Relaxed point defects in CaRu2O6 (P-31m)

Each is one defect in a periodic cell, named by the atoms that it adds and removes. Nearby atoms may have rearranged, and its site needn't be the most stable one. Unless it was free, the lattice is the bulk crystal's, which may come from another functional.

One interstitial He atom (Ca6HeO36Ru12), relaxed in r2SCAN with the lattice free:
55
Lattice="0 8.9814 0 7.7782 -4.4907 0 -10.3709 17.9629 -9.7994" pbc="T T T"
Ca -2.59 13.472 -9.794
Ca -5.183 17.963 -9.795
O -3.552 15.138 -8.392
O -6.147 16.292 -8.395
O -8.444 17.963 -8.392
O -3.254 17.963 -8.395
O -6.147 19.633 -8.395
O -8.757 20.753 -8.408
O -3.552 20.787 -8.392
O -5.813 22.453 -8.408
O -8.757 24.153 -8.408
Ru -2.594 10.48 -7.348
Ru -5.179 11.973 -7.348
He -7.775 13.472 -7.348
Ru -5.179 14.971 -7.348
Ru -7.775 16.47 -7.348
Ru -2.594 16.463 -7.348
Ru -7.775 19.455 -7.348
O 0.984 7.281 -6.289
O -1.96 8.981 -6.289
O -4.221 10.647 -6.305
O 0.984 10.681 -6.289
O -1.626 11.801 -6.301
O -4.519 13.472 -6.301
O 0.671 13.472 -6.305
O -1.626 15.142 -6.301
O -4.221 16.296 -6.305
Ca 0.003 8.981 -4.88
Ca -2.59 13.472 -4.902
Ca -5.183 17.963 -4.903
O 1.632 6.158 -3.49
O -0.961 7.313 -3.493
O -3.257 8.981 -3.49
O 1.929 8.981 -3.493
O -0.961 10.65 -3.493
O -3.554 11.803 -3.492
O 1.633 11.804 -3.49
O -0.663 13.472 -3.492
O -3.554 15.141 -3.492
Ru 2.596 1.496 -2.448
Ru 0.002 2.994 -2.448
Ru 0.002 5.987 -2.448
Ru -2.59 7.484 -2.448
Ru 2.596 7.484 -2.448
Ru -2.59 10.478 -2.448
O 6.152 -1.67 -1.405
O 3.261 0 -1.405
O 0.966 1.667 -1.407
O 6.152 1.669 -1.405
O 3.559 2.822 -1.404
O 0.669 4.49 -1.404
O 5.855 4.49 -1.407
O 3.559 6.159 -1.404
O 0.966 7.313 -1.407
Ca 2.595 4.49 -0.017

One Ru vacancy (Ca8O48Ru15), relaxed in r2SCAN:
71
Lattice="-10.352 0 0 5.176 8.9651 0 -7.764 13.4476 -9.8117" pbc="T T T"
Ca -12.943 13.462 -9.786
Ca -10.385 17.963 -9.806
O -8.955 15.009 -8.583
O -6.048 16.173 -8.625
O -8.412 18.207 -8.532
O -13.974 11.785 -8.404
O -8.747 11.771 -8.411
O -5.868 13.48 -8.38
O -11.299 16.301 -8.38
O -3.239 17.927 -8.402
O -11.32 19.636 -8.39
O -11.09 13.439 -8.345
O -13.947 15.02 -8.307
O -6.13 19.5 -8.339
Ru -5.364 15.121 -7.455
Ru -7.758 10.462 -7.359
Ru -10.385 11.984 -7.37
Ru -5.081 12.008 -7.359
Ru -10.187 15.037 -7.359
Ru -12.879 10.207 -7.263
Ru -2.578 16.392 -7.347
O -12.082 11.79 -6.411
O -1.67 15.054 -6.373
O -4.293 16.318 -6.378
O -7.12 8.952 -6.306
O -9.386 10.644 -6.316
O -4.2 10.591 -6.338
O -6.77 11.757 -6.327
O -9.648 13.442 -6.338
O -4.545 13.383 -6.314
O -6.554 14.99 -6.185
O -12.31 9.088 -6.092
O -9.596 16.118 -6.134
Ca -10.268 8.977 -4.865
Ca -5.209 9.008 -4.898
Ca -7.753 13.402 -4.911
Ca -2.577 13.438 -4.932
O -3.52 6.13 -3.5
O -8.707 6.168 -3.51
O -11.286 7.321 -3.489
O -6.122 7.309 -3.505
O -8.402 8.982 -3.486
O -3.263 8.963 -3.493
O -0.965 10.631 -3.503
O -6.143 10.656 -3.487
O -8.729 11.778 -3.491
O -3.55 11.781 -3.5
O -0.664 13.442 -3.509
O -5.823 13.46 -3.494
Ru -10.33 5.99 -2.453
Ru -5.156 5.975 -2.48
Ru -7.743 7.483 -2.453
Ru -2.57 7.47 -2.464
Ru -2.593 10.456 -2.453
Ru -0.006 11.95 -2.453
Ru -7.756 10.478 -2.426
Ru -5.168 11.969 -2.441
O -6.804 2.814 -1.403
O -1.627 2.852 -1.406
O -9.655 4.495 -1.417
O -4.516 4.482 -1.414
O -6.774 6.163 -1.42
O -1.606 6.157 -1.412
O -4.195 7.283 -1.419
O 0.988 7.305 -1.396
O -7.083 8.974 -1.4
O -1.924 8.965 -1.406
O -4.221 10.623 -1.413
O 0.957 10.635 -1.397
Ca -7.712 4.549 -0.04
Ca -5.155 8.915 -0.008

One O vacancy (Ca8O47Ru16), relaxed in r2SCAN:
71
Lattice="-10.352 0 0 5.176 8.9651 0 -7.764 13.4476 -9.8117" pbc="T T T"
Ca -12.876 13.442 -9.793
Ca -10.323 17.944 -9.768
Ca -5.163 17.915 -9.767
O -13.856 11.831 -8.365
O -8.688 11.814 -8.412
O -10.991 13.446 -8.38
O -13.855 15.063 -8.365
O -8.69 15.081 -8.411
O -6.091 16.132 -8.431
O -11.272 16.266 -8.388
O -8.377 17.913 -8.398
O -3.203 17.947 -8.399
O -6.098 19.594 -8.388
O -11.265 19.725 -8.43
Ru -7.697 10.497 -7.392
Ru -7.698 16.396 -7.39
Ru -12.917 10.448 -7.326
Ru -10.317 11.945 -7.345
Ru -5.111 12.056 -7.315
Ru -5.108 14.84 -7.313
Ru -10.32 14.948 -7.345
Ru -2.565 16.448 -7.327
O -12.187 8.918 -6.352
O -7.006 9.011 -6.354
O -6.768 11.891 -6.372
O -6.765 15.007 -6.369
O -9.322 10.64 -6.315
O -4.126 10.6 -6.257
O -11.926 11.754 -6.28
O -9.663 13.447 -6.296
O -1.578 15.136 -6.282
O -9.322 16.251 -6.312
O -4.129 16.299 -6.261
O -4.439 13.448 -6.179
Ca -5.127 8.94 -4.911
Ca -10.319 8.991 -4.91
Ca -2.499 13.439 -4.875
Ca -7.774 13.455 -4.878
O -8.707 6.128 -3.486
O -3.523 6.162 -3.466
O -11.293 7.309 -3.476
O -6.112 7.294 -3.481
O -8.406 8.956 -3.5
O -3.22 8.973 -3.473
O -6.116 10.626 -3.498
O -0.938 10.63 -3.459
O -8.712 11.781 -3.487
O -3.518 11.787 -3.466
O -5.838 13.443 -3.476
O -0.623 13.451 -3.469
Ru -7.751 7.455 -2.458
Ru -7.746 10.457 -2.459
Ru -10.337 5.969 -2.439
Ru -5.149 5.983 -2.42
Ru -2.559 7.482 -2.421
Ru -2.565 10.464 -2.42
Ru -5.16 11.949 -2.443
Ru 0.026 11.957 -2.417
O -6.777 2.823 -1.375
O -1.612 2.808 -1.398
O -9.672 4.476 -1.392
O -4.476 4.488 -1.38
O -6.786 6.145 -1.39
O -1.603 6.152 -1.383
O -4.199 7.321 -1.382
O 0.983 7.292 -1.404
O -7.101 8.958 -1.406
O -4.207 10.621 -1.39
O 0.991 10.626 -1.396
O -1.921 8.971 -1.34
Ca -5.276 8.97 -0.065
